Relaxed structures: P21/c Ca3WO6(010) on P21/c La2Si2O7(011)

2 cells of Ca3WO6(010) on 1 of La2Si2O7(011), with [100] along [100]; the film is strained by −1.0% and −1.7% in the plane and +1.1% along its normal. The learned potential PET-MAD placed the film on the substrate, for up to three pairs of terminations. DFT then relaxed up to 6 Å on each side of the interface, with the rest of the substrate held and the rest of the film rigid, and the same atoms of each slab alone.

The interface (42 Ca, 24 La, 168 O, 24 Si and 14 W atoms), relaxed in r2SCAN+rVV10:
272
Lattice="5.4243 0 0 -0.0936 15.7818 0 0 0 56" pbc="T T F"
La 4.159 8.813 6.779
La 4.361 2.788 6.985
O 2.598 10.458 6.997
O 1.254 2.454 7.213
O 0.51 7.665 7.438
O -0.059 10.707 7.356
O 4.003 0.796 7.598
La 3.93 12.674 7.989
Si 1.398 10.665 8.09
O 2.923 4.249 8.184
O 0.158 4.462 8.255
O 3.037 7.548 8.303
Si 1.486 3.535 8.388
Si 1.482 7.847 8.729
O 5.3 14.545 8.663
O 1.75 12.05 8.821
Si 4.056 15.571 8.846
O 2.789 14.564 8.979
O 1.398 9.43 9.159
La 4.201 5.778 9.63
O 1.453 2.929 9.931
O 0.997 6.945 9.963
O 4.534 12.316 10.075
O 4.272 0.711 10.194
La 1.281 13.653 10.57
O 3.96 10.018 11.15
Si 1.524 3.777 11.317
O 2.748 4.847 11.316
O 3.736 7.356 11.403
Si 4.138 11.605 11.463
O 0.158 4.639 11.597
Si 4.211 0.273 11.744
Si 3.972 8.756 12.14
O 2.79 12.223 12.129
O -0.082 15.005 12.094
O 2.753 15.262 12.171
La 1.401 6.818 12.294
O -0.044 11.924 12.459
O 1.871 2.879 12.608
O 4.497 1.539 12.7
O 5.337 8.669 13.035
O 2.748 8.839 13.242
La 4.075 3.812 13.434
La 1.358 0.878 13.593
La 4.066 13.662 13.867
La 1.349 10.728 14.026
O 2.677 5.701 14.217
O 0.087 5.87 14.425
O 0.927 13.001 14.76
O 3.553 11.661 14.851
O 0.044 2.616 15.001
La 4.023 7.722 15.165
O 2.634 2.317 15.331
Si 1.452 5.784 15.32
O 2.578 15.059 15.289
O -0.011 15.317 15.366
Si 1.214 14.267 15.715
O 5.299 9.881 15.822
Si 1.278 2.92 16.013
O 1.738 7.153 16.12
Si 3.943 10.743 16.116
O 2.71 9.691 16.226
O 1.448 4.509 16.322
La 4.108 0.986 16.806
O 0.888 2.108 17.349
O 1.217 13.835 17.277
O 4.537 7.585 17.391
O 4.113 11.64 17.463
La 1.317 8.707 17.934
O 3.976 5.184 18.418
O 2.715 0.002 18.514
O 3.686 2.54 18.62
Si 1.388 14.732 18.624
Si 4.147 6.773 18.727
O 0.031 15.594 18.918
Si 4.117 11.208 19.025
Si 3.973 3.909 19.42
O 2.79 7.377 19.409
O 5.342 10.158 19.374
O 2.753 10.415 19.451
La 1.401 1.971 19.575
O 5.38 7.077 19.739
O 1.778 13.814 19.888
O 4.404 12.474 19.98
O 5.337 3.823 20.315
O 2.748 3.993 20.523
La 3.982 14.747 20.714
La 1.264 11.813 20.873
La 4.066 8.816 21.147
La 1.349 5.881 21.306
O 2.677 0.854 21.497
O 0.087 1.024 21.705
O 0.927 8.154 22.04
O 3.553 6.814 22.131
O -0.049 13.551 22.281
La 4.023 2.875 22.445
Si 1.445 1.015 22.578
O 2.578 10.213 22.569
O -0.008 10.483 22.656
O 2.5 13.291 22.708
Si 1.217 9.42 22.958
O 1.683 2.505 23.134
O 5.301 5.14 23.228
Si 1.141 13.936 23.355
O 2.75 4.87 23.531
Si 3.921 5.995 23.485
O 1.342 15.544 23.612
La 4.022 11.961 24.12
O 1.253 8.812 24.441
O 4.737 2.367 24.687
O 0.736 13.257 24.766
O 3.965 6.889 24.863
La 1.207 4.049 25.113
O 2.334 1.947 25.708
O 0.027 10.802 25.739
Si 3.899 1.614 25.838
Si 1.26 9.728 25.758
O 2.594 10.648 25.811
O 4.081 15.73 25.813
O 3.539 13.184 26.343
Si 3.919 6.293 26.424
O 2.556 5.443 26.569
O 5.308 5.5 26.634
O 0.973 8.758 26.995
La 1.253 12.581 27.02
Si 3.884 14.608 27.02
Ca 4.146 9.714 27.229
La 1.101 0.923 27.347
O 4.492 1.932 27.304
O 3.806 7.422 27.633
O 5.259 14.488 27.917
O 2.68 15.058 28.032
La 1.26 6.79 28.114
O 2.035 2.754 28.406
O 5.264 11.273 28.648
O 2.595 10.271 28.764
O 4.921 3.675 29.237
Ca 3.833 1.581 29.541
O 1.82 12.629 29.594
O 1.718 5.087 29.772
O 0.658 1.22 29.918
W 1.141 3.332 29.917
O 0.609 8.967 29.942
W 1.211 10.768 29.895
Ca 1.279 14.791 29.997
Ca 4.027 12.75 30.242
Ca 3.861 9.043 30.339
Ca 3.842 5.09 30.551
O 2.688 2.829 31.019
O 2.985 15.598 31.236
O 2.894 7.338 31.277
O 2.426 10.45 31.328
O -0.027 11.291 31.348
O 0.283 3.422 31.701
O -0.066 14.372 31.752
O 5.357 6.563 31.856
Ca 1.286 1.183 32.345
Ca 1.191 8.683 32.376
O 3.14 13.127 32.434
O 3.231 5.145 32.727
W 3.809 14.908 32.835
Ca 3.873 2.998 32.927
W 3.84 6.947 32.918
O 4.418 8.802 33.027
Ca 3.771 11.009 32.987
O 4.613 0.849 33.191
Ca 1.029 5.021 33.222
Ca 0.995 12.924 33.214
O 2.244 15.272 33.815
O 2.291 7.426 33.929
O 2.083 2.428 34.217
O 2.003 10.335 34.22
O 4.771 6.421 34.484
O 4.724 14.312 34.484
O 5.036 3.437 34.791
O 4.989 11.328 34.791
Ca 3.809 1.113 35.432
Ca 3.762 9.004 35.432
O 1.806 4.828 35.484
O 1.759 12.719 35.484
W 1.183 3.041 35.806
Ca 1.159 6.986 35.806
W 1.136 10.932 35.806
Ca 1.112 14.877 35.806
O 0.56 1.254 36.127
O 0.513 9.144 36.127
Ca 3.98 4.969 36.18
Ca 3.933 12.859 36.18
O 2.753 2.645 36.821
O 2.706 10.536 36.821
O 2.971 7.551 37.127
O 2.925 15.442 37.127
O 0.283 3.606 37.422
O 0.236 11.497 37.422
O 0.018 6.59 37.729
O -0.029 14.481 37.729
Ca 1.291 1.023 38.37
O 3.248 5.199 38.422
Ca 1.244 8.914 38.37
O 3.201 13.09 38.422
Ca 3.894 3.041 38.744
W 3.871 6.986 38.744
Ca 3.848 10.932 38.744
W 3.824 14.877 38.744
O 4.541 0.883 39.065
Ca 1.073 5.059 39.117
O 4.494 8.774 39.065
Ca 1.026 12.95 39.117
O 2.301 7.382 39.759
O 2.254 15.273 39.759
O 2.082 2.476 40.065
O 2.035 10.366 40.065
O 4.771 6.421 40.361
O 4.724 14.312 40.361
O 5.036 3.437 40.667
O 4.989 11.328 40.667
Ca 3.809 1.113 41.308
Ca 3.762 9.004 41.308
O 1.806 4.828 41.36
O 1.759 12.719 41.36
W 1.183 3.041 41.682
Ca 1.159 6.986 41.682
W 1.136 10.932 41.682
Ca 1.112 14.877 41.682
O 0.56 1.254 42.003
O 0.513 9.144 42.003
Ca 3.98 4.969 42.056
Ca 3.933 12.859 42.056
O 2.753 2.645 42.697
O 2.706 10.536 42.697
O 2.971 7.551 43.003
O 2.925 15.442 43.003
O 0.283 3.606 43.298
O 0.236 11.497 43.298
O 0.022 6.542 43.67
O -0.025 14.433 43.67
Ca 1.331 1.138 44.277
O 3.228 5.232 44.318
Ca 1.284 9.029 44.277
O 3.181 13.123 44.318
Ca 3.9 3.069 44.559
W 3.877 7 44.609
Ca 3.854 10.96 44.559
W 3.83 14.891 44.609
O 4.581 0.895 44.86
O 4.534 8.786 44.86
Ca 1.097 4.87 45.076
Ca 1.051 12.761 45.076
O 2.336 7.521 45.681
O 2.289 15.412 45.681
O 2.129 2.637 45.893
O 2.082 10.528 45.893
O 4.657 6.481 46.345
O 4.61 14.372 46.345
O 5.089 3.37 46.426
O 5.042 11.261 46.426
Ca 3.836 1.348 46.987
Ca 3.79 9.239 46.987
O 1.746 4.955 47.291
O 1.699 12.846 47.291
Ca 1.058 7.054 47.406
Ca 1.011 14.945 47.406
W 1.15 3.04 47.739
Ca 3.894 4.666 47.739
W 1.103 10.931 47.739
Ca 3.847 12.556 47.739
O 0.536 1.259 47.886
O 0.489 9.15 47.886
O 2.796 2.727 48.471
O 2.749 10.618 48.471
O 0.176 3.816 49.015
O 0.129 11.707 49.015

The strained slab of P21/c Ca3WO6(010) alone (42 Ca, 84 O and 14 W atoms), relaxed in r2SCAN+rVV10:
140
Lattice="5.4243 0 0 -0.0936 15.7818 0 0 0 33.6" pbc="T T F"
O 2.33 3.052 6.541
O 2.283 10.943 6.541
O 5.146 4.123 7.09
O 5.099 12.014 7.09
O 1.982 5.593 7.692
O 1.935 13.484 7.692
Ca 4.046 2.186 7.783
W 1.367 3.815 7.833
Ca 3.999 10.077 7.783
W 1.32 11.706 7.833
Ca 1.406 7.699 8.117
Ca 1.359 15.59 8.117
O 0.764 1.903 8.274
O 0.717 9.794 8.274
Ca 4.108 5.503 8.564
Ca 4.062 13.393 8.564
O 2.865 3.467 9.126
O 2.818 11.358 9.126
O 3.276 0.37 9.196
O 3.229 8.261 9.196
O 0.399 4.216 9.668
O 0.353 12.107 9.668
O 0.141 7.228 9.853
O 0.094 15.119 9.853
Ca 1.43 1.965 10.473
Ca 1.383 9.856 10.473
O 3.379 5.946 10.689
O 3.333 13.837 10.689
W 4.026 7.737 10.933
W 3.979 15.628 10.933
Ca 4.05 3.776 10.992
Ca 4.004 11.666 10.992
O 4.718 1.611 11.228
O 4.671 9.502 11.228
Ca 1.198 5.731 11.262
Ca 1.152 13.622 11.262
O 2.491 0.293 11.858
O 2.445 8.184 11.858
O 2.255 3.221 12.277
O 2.208 11.112 12.277
O 4.939 7.187 12.536
O 4.892 15.078 12.536
O 5.205 4.202 12.842
O 5.158 12.093 12.842
Ca 3.978 1.879 13.483
O 1.974 5.594 13.535
Ca 3.931 9.77 13.483
O 1.927 13.485 13.535
W 1.351 3.806 13.857
Ca 1.327 7.752 13.857
W 1.304 11.697 13.857
Ca 1.28 15.643 13.857
O 0.728 2.019 14.178
Ca 4.148 5.734 14.231
O 0.681 9.91 14.178
Ca 4.102 13.625 14.231
O 2.921 3.41 14.872
O 2.875 11.301 14.872
O 3.187 0.426 15.178
O 3.14 8.317 15.178
O 0.451 4.372 15.473
O 0.404 12.263 15.473
O 0.186 7.356 15.78
O 0.139 15.247 15.78
Ca 1.46 1.789 16.421
Ca 1.413 9.68 16.421
O 3.416 5.965 16.474
O 3.37 13.855 16.474
Ca 4.063 3.806 16.795
W 4.039 7.752 16.795
Ca 4.016 11.697 16.795
W 3.993 15.643 16.795
O 4.709 1.649 17.116
O 4.663 9.539 17.116
Ca 1.242 5.824 17.169
Ca 1.195 13.715 17.169
O 2.516 0.257 17.81
O 2.469 8.148 17.81
O 2.251 3.241 18.116
O 2.204 11.132 18.116
O 4.939 7.187 18.412
O 4.892 15.078 18.412
O 5.205 4.202 18.718
O 5.158 12.093 18.718
Ca 3.978 1.879 19.359
O 1.974 5.594 19.412
Ca 3.931 9.77 19.359
O 1.927 13.485 19.412
W 1.351 3.806 19.733
Ca 1.327 7.752 19.733
W 1.304 11.697 19.733
Ca 1.28 15.643 19.733
O 0.728 2.019 20.055
Ca 4.148 5.734 20.107
O 0.681 9.91 20.055
Ca 4.102 13.625 20.107
O 2.921 3.41 20.748
O 2.875 11.301 20.748
O 3.187 0.426 21.054
O 3.14 8.317 21.054
O 0.451 4.372 21.349
O 0.404 12.263 21.349
O 0.191 7.308 21.721
O 0.144 15.199 21.721
Ca 1.5 1.904 22.328
Ca 1.453 9.794 22.328
O 3.396 5.998 22.369
O 3.349 13.888 22.369
Ca 4.069 3.834 22.61
Ca 4.022 11.725 22.61
W 4.045 7.766 22.66
W 3.999 15.657 22.66
O 4.749 1.661 22.912
O 4.703 9.552 22.912
Ca 1.266 5.636 23.127
Ca 1.219 13.526 23.127
O 2.551 0.396 23.732
O 2.504 8.287 23.732
O 2.297 3.403 23.944
O 2.251 11.294 23.944
O 4.825 7.247 24.396
O 4.779 15.137 24.396
O 5.257 4.136 24.477
O 5.21 12.027 24.477
Ca 4.005 2.114 25.038
Ca 3.958 10.005 25.038
O 1.914 5.72 25.342
O 1.868 13.611 25.342
Ca 1.226 7.819 25.457
Ca 1.179 15.71 25.457
W 1.318 3.806 25.79
Ca 4.062 5.431 25.791
W 1.271 11.696 25.79
Ca 4.015 13.322 25.791
O 0.705 2.025 25.938
O 0.658 9.915 25.938
O 2.964 3.492 26.522
O 2.917 11.383 26.522
O 0.345 4.581 27.066
O 0.298 12.472 27.066

The interface (42 Ca, 24 La, 168 O, 24 Si and 14 W atoms), relaxed in r2SCAN+rVV10:
272
Lattice="5.4243 0 0 -0.0936 15.7818 0 0 0 56" pbc="T T F"
La 4.159 8.813 6.908
La 4.361 2.788 7.114
O 2.598 10.458 7.125
O 1.254 2.454 7.341
O -0.059 10.707 7.484
O 0.51 7.665 7.567
O 4.003 0.796 7.727
La 3.93 12.674 8.117
Si 1.398 10.665 8.218
O 2.923 4.249 8.312
O 0.158 4.462 8.384
O 3.037 7.548 8.432
Si 1.486 3.535 8.517
O 5.3 14.545 8.792
Si 1.482 7.847 8.858
O 1.75 12.05 8.95
Si 4.056 15.571 8.974
O 2.789 14.564 9.108
O 1.398 9.43 9.288
La 4.201 5.778 9.759
O 1.453 2.929 10.059
O 0.997 6.945 10.092
O 4.534 12.316 10.204
O 4.272 0.711 10.322
La 1.281 13.653 10.698
O 3.96 10.018 11.279
Si 1.524 3.777 11.446
O 2.748 4.847 11.444
O 3.736 7.356 11.531
Si 4.138 11.605 11.592
O 0.158 4.639 11.726
Si 4.211 0.273 11.873
O -0.082 15.005 12.223
Si 3.972 8.756 12.268
O 2.79 12.223 12.257
O 2.753 15.262 12.299
La 1.401 6.818 12.423
O -0.044 11.924 12.588
O 1.871 2.879 12.737
O 4.497 1.539 12.828
O 5.337 8.669 13.164
O 2.748 8.839 13.371
La 4.075 3.812 13.563
La 1.358 0.878 13.722
La 4.066 13.662 13.996
La 1.349 10.728 14.155
O 2.677 5.701 14.346
O 0.087 5.87 14.554
O 0.927 13.001 14.889
O 3.553 11.661 14.98
O 0.044 2.616 15.13
La 4.023 7.722 15.294
Si 1.452 5.784 15.449
O 2.578 15.059 15.418
O 2.634 2.317 15.46
O -0.011 15.317 15.494
Si 1.214 14.267 15.843
O 5.299 9.881 15.951
Si 1.278 2.92 16.142
O 1.738 7.153 16.249
Si 3.943 10.743 16.245
O 2.71 9.691 16.355
O 1.448 4.509 16.451
La 4.108 0.986 16.935
O 1.217 13.835 17.406
O 0.888 2.108 17.477
O 4.537 7.585 17.52
O 4.113 11.64 17.591
La 1.317 8.707 18.063
O 3.976 5.184 18.547
O 2.715 0.002 18.643
O 3.686 2.54 18.748
Si 1.388 14.732 18.752
Si 4.147 6.773 18.855
O 0.031 15.594 19.046
Si 4.117 11.208 19.154
Si 3.973 3.909 19.548
O 2.79 7.377 19.537
O 5.342 10.158 19.503
O 2.753 10.415 19.579
La 1.401 1.971 19.703
O 5.38 7.077 19.868
O 1.778 13.814 20.017
O 4.404 12.474 20.108
O 5.337 3.823 20.444
O 2.748 3.993 20.651
La 3.982 14.747 20.843
La 1.264 11.813 21.002
La 4.066 8.816 21.276
La 1.349 5.881 21.435
O 2.677 0.854 21.626
O 0.087 1.024 21.834
O 0.927 8.154 22.169
O 3.553 6.814 22.26
O -0.049 13.551 22.41
La 4.023 2.875 22.574
Si 1.447 0.968 22.697
O 2.578 10.213 22.698
O -0.005 10.451 22.823
O 2.505 13.316 22.774
Si 1.23 9.412 23.14
O 5.268 5.04 23.307
O 1.696 2.409 23.363
Si 1.152 13.935 23.445
O 2.691 4.841 23.625
Si 3.908 5.911 23.569
O 1.371 15.529 23.739
La 4.039 12.001 24.246
O 4.528 2.263 24.714
O 1.291 8.943 24.737
O 0.69 13.299 24.831
O 4 6.739 24.994
La 1.28 3.739 25.241
O 2.317 11.237 25.657
Si 1.164 10.141 25.884
O 5.182 10.878 25.922
Si 4.02 1.845 26.178
O 0.569 5.611 26.393
O 2.455 2.072 26.494
Si 4.482 6.127 26.49
O 4.423 0.28 26.564
O 3.306 5.093 26.903
O 4.097 13.366 26.864
La 2.014 7.367 27.073
La 1.111 12.807 27.073
O 4.933 2.761 27.163
O 1.392 9.49 27.349
O 4.445 7.363 27.532
Si 3.745 14.793 27.498
O 2.134 14.926 27.631
La 0.943 1.181 28.13
Ca 3.653 3.771 28.866
O 4.583 15.015 28.912
O 1.498 3.45 29.323
O 1.374 11.931 29.307
O 2.045 7.695 29.426
Ca 0.827 9.721 29.506
O 1.994 0.392 30.012
O 4.429 1.652 30.017
O 3.954 9.502 29.951
Ca 1.111 5.534 30.295
O 3.474 5.87 30.398
Ca 0.889 13.917 30.41
Ca 3.453 11.785 30.464
W 3.605 7.775 30.573
W 3.697 0.103 30.787
O 3.112 14.034 30.904
O 5.35 7.492 31.126
Ca 1.072 2.229 31.15
O 5.177 15.438 31.684
O 0.086 4.429 31.941
O -0.072 12.411 31.932
O 2.884 8.054 32.189
O 2.931 0.666 32.358
O 2.547 3.618 32.517
O 2.544 11.461 32.492
Ca 3.739 5.608 32.951
O 0.291 10.03 33.176
Ca 3.73 13.664 33.199
O 0.377 2.167 33.305
Ca 0.875 7.905 33.416
W 0.912 11.787 33.441
Ca 1.007 0.012 33.572
W 0.993 3.981 33.557
O 1.603 5.78 33.798
O 1.522 13.622 33.77
Ca 3.635 2.13 33.941
Ca 3.549 9.945 33.945
O 4.828 4.387 34.549
O 4.811 12.186 34.548
O 4.571 7.335 34.802
O 4.539 15.196 34.848
O 1.897 3.391 35.12
O 1.85 11.282 35.12
O 2.162 0.407 35.426
O 2.115 8.298 35.426
O 4.356 1.798 36.12
Ca 0.888 5.974 36.068
O 4.309 9.689 36.12
Ca 0.841 13.865 36.068
W 3.733 0.011 36.441
Ca 3.709 3.956 36.441
W 3.686 7.902 36.441
Ca 3.662 11.847 36.441
Ca 1.106 1.938 36.815
O 3.063 6.114 36.763
Ca 1.059 9.829 36.815
O 3.016 14.005 36.763
O 5.256 7.506 37.457
O 5.21 15.397 37.457
O 0.097 4.521 37.763
O 0.051 12.412 37.763
O 2.833 0.576 38.058
O 2.786 8.467 38.058
O 2.568 3.56 38.364
O 2.521 11.451 38.364
Ca 3.795 5.884 39.006
Ca 3.748 13.775 39.006
O 0.374 2.169 39.058
O 0.327 10.06 39.058
Ca 1.02 0.011 39.38
W 0.997 3.956 39.38
Ca 0.973 7.902 39.38
W 0.95 11.847 39.38
O 1.62 5.744 39.701
O 1.573 13.635 39.701
Ca 3.623 2.029 39.753
Ca 3.577 9.92 39.753
O 4.851 4.352 40.395
O 4.804 12.243 40.395
O 4.585 7.336 40.701
O 4.539 15.227 40.701
O 1.897 3.391 40.996
O 1.85 11.282 40.996
O 2.162 0.407 41.302
O 2.115 8.298 41.302
Ca 0.888 5.974 41.944
Ca 0.841 13.865 41.944
O 4.356 1.798 41.996
O 4.309 9.689 41.996
W 3.733 0.011 42.318
Ca 3.709 3.956 42.318
W 3.686 7.902 42.318
Ca 3.662 11.847 42.318
O 3.063 6.114 42.639
O 3.016 14.005 42.639
Ca 1.106 1.938 42.691
Ca 1.059 9.829 42.691
O 5.256 7.506 43.333
O 5.21 15.397 43.333
O 0.097 4.521 43.639
O 0.051 12.412 43.639
O 2.833 0.576 43.934
O 2.786 8.467 43.934
O 2.536 3.585 44.193
O 2.489 11.475 44.193
Ca 3.754 5.744 44.808
Ca 3.707 13.635 44.808
O 0.389 2.133 44.977
O 0.342 10.023 44.977
Ca 1.04 7.861 45.238
Ca 0.993 15.752 45.238
W 0.977 3.95 45.297
W 0.931 11.84 45.297
Ca 3.614 2.153 45.597
O 1.597 5.722 45.642
Ca 3.567 10.044 45.597
O 1.55 13.613 45.642
O 4.805 4.265 46.287
O 4.518 7.316 46.343
O 4.759 12.156 46.287
O 4.471 15.207 46.343
O 1.963 3.38 46.798
O 1.916 11.271 46.798
O 2.062 0.292 47.308
O 2.015 8.182 47.308
W 3.771 7.753 47.919
W 3.724 15.644 47.919
O 4.005 1.768 47.988
Ca 0.968 5.837 48.038
O 3.958 9.659 47.988
Ca 0.921 13.728 48.038
Ca 0.862 1.997 48.387
Ca 0.816 9.888 48.387
Ca 3.759 3.991 48.45
Ca 3.712 11.882 48.45
O 3.124 6.174 48.615
O 3.078 14.065 48.615
O 5.239 7.709 49.002
O 5.192 15.6 49.002
O 0.407 4.008 49.098
O 0.36 11.899 49.098

The strained slab of P21/c Ca3WO6(010) alone (42 Ca, 84 O and 14 W atoms), relaxed in r2SCAN+rVV10:
140
Lattice="5.4243 0 0 -0.0936 15.7818 0 0 0 33.6" pbc="T T F"
O 1.585 3.89 7.104
O 1.537 11.781 7.104
O 2.146 0.197 7.202
O 2.101 8.088 7.201
O 4.294 1.718 7.569
O 4.247 9.609 7.569
Ca 3.65 3.907 7.732
Ca 3.603 11.798 7.731
Ca 1.114 5.906 7.767
Ca 1.066 13.797 7.766
Ca 1.022 2.073 8.17
O 3.404 6.132 8.16
Ca 0.975 9.963 8.169
O 3.356 14.024 8.158
W 3.631 0.148 8.262
W 3.584 8.039 8.262
O 5.329 7.591 8.905
O 5.281 15.481 8.906
O 0.022 4.524 9.38
O -0.024 12.416 9.381
O 2.883 0.581 9.838
O 2.837 8.472 9.838
O 2.608 3.628 9.894
O 2.562 11.52 9.894
O 0.385 2.182 10.547
O 0.339 10.073 10.547
Ca 3.8 5.753 10.57
Ca 3.753 13.645 10.57
W 1.006 3.959 10.885
W 0.96 11.85 10.885
Ca 0.941 0.042 10.955
Ca 0.895 7.933 10.955
O 1.604 5.771 11.201
O 1.557 13.662 11.201
Ca 3.651 2.16 11.373
Ca 3.604 10.051 11.373
O 4.872 4.318 11.981
O 4.825 12.21 11.981
O 4.576 7.298 12.257
O 4.529 15.189 12.257
O 1.894 3.387 12.542
O 1.847 11.278 12.542
O 2.159 0.403 12.848
O 2.112 8.294 12.848
O 4.353 1.794 13.542
Ca 0.885 5.97 13.489
O 4.306 9.685 13.542
Ca 0.838 13.861 13.489
W 3.73 0.007 13.863
Ca 3.706 3.952 13.863
W 3.683 7.898 13.863
Ca 3.659 11.843 13.863
Ca 1.103 1.934 14.237
O 3.06 6.11 14.185
Ca 1.056 9.825 14.237
O 3.013 14.001 14.185
O 5.253 7.502 14.879
O 5.207 15.392 14.879
O 0.094 4.517 15.184
O 0.048 12.408 15.184
O 2.83 0.572 15.48
O 2.783 8.463 15.48
O 2.565 3.556 15.786
O 2.518 11.447 15.786
Ca 3.792 5.88 16.427
Ca 3.745 13.771 16.427
O 0.371 2.165 16.48
O 0.324 10.056 16.48
Ca 1.017 0.007 16.801
W 0.994 3.952 16.801
Ca 0.97 7.898 16.801
W 0.947 11.843 16.801
O 1.617 5.74 17.123
O 1.57 13.631 17.123
Ca 3.62 2.025 17.175
Ca 3.574 9.916 17.175
O 4.848 4.348 17.816
O 4.801 12.239 17.816
O 4.582 7.332 18.122
O 4.536 15.223 18.122
O 1.894 3.387 18.418
O 1.847 11.278 18.418
O 2.159 0.403 18.724
O 2.112 8.294 18.724
O 4.353 1.794 19.418
Ca 0.885 5.97 19.365
O 4.306 9.685 19.418
Ca 0.838 13.861 19.365
W 3.73 0.007 19.739
Ca 3.706 3.952 19.739
W 3.683 7.898 19.739
Ca 3.659 11.843 19.739
Ca 1.103 1.934 20.113
O 3.06 6.11 20.061
Ca 1.056 9.825 20.113
O 3.013 14.001 20.061
O 5.253 7.502 20.754
O 5.207 15.392 20.754
O 0.094 4.517 21.061
O 0.048 12.408 21.061
O 2.83 0.572 21.356
O 2.783 8.463 21.356
O 2.533 3.581 21.614
O 2.486 11.471 21.614
Ca 3.751 5.74 22.23
Ca 3.704 13.631 22.23
O 0.386 2.128 22.399
O 0.339 10.019 22.399
W 0.974 3.946 22.719
Ca 1.037 7.857 22.659
W 0.928 11.836 22.719
Ca 0.99 15.748 22.659
Ca 3.611 2.149 23.019
Ca 3.564 10.04 23.019
O 1.593 5.718 23.064
O 1.547 13.609 23.064
O 4.802 4.261 23.709
O 4.756 12.152 23.709
O 4.514 7.312 23.765
O 4.468 15.203 23.765
O 1.96 3.376 24.22
O 1.913 11.267 24.22
O 2.058 0.287 24.73
O 2.012 8.178 24.73
W 3.768 7.749 25.341
W 3.721 15.64 25.341
O 4.002 1.764 25.41
O 3.955 9.655 25.41
Ca 0.965 5.833 25.459
Ca 0.918 13.724 25.459
Ca 0.859 1.993 25.809
Ca 0.813 9.884 25.809
Ca 3.756 3.987 25.872
Ca 3.709 11.878 25.872
O 3.122 6.17 26.037
O 3.075 14.061 26.037
O 5.236 7.705 26.424
O 5.189 15.596 26.424
O 0.404 4.004 26.519
O 0.357 11.895 26.519
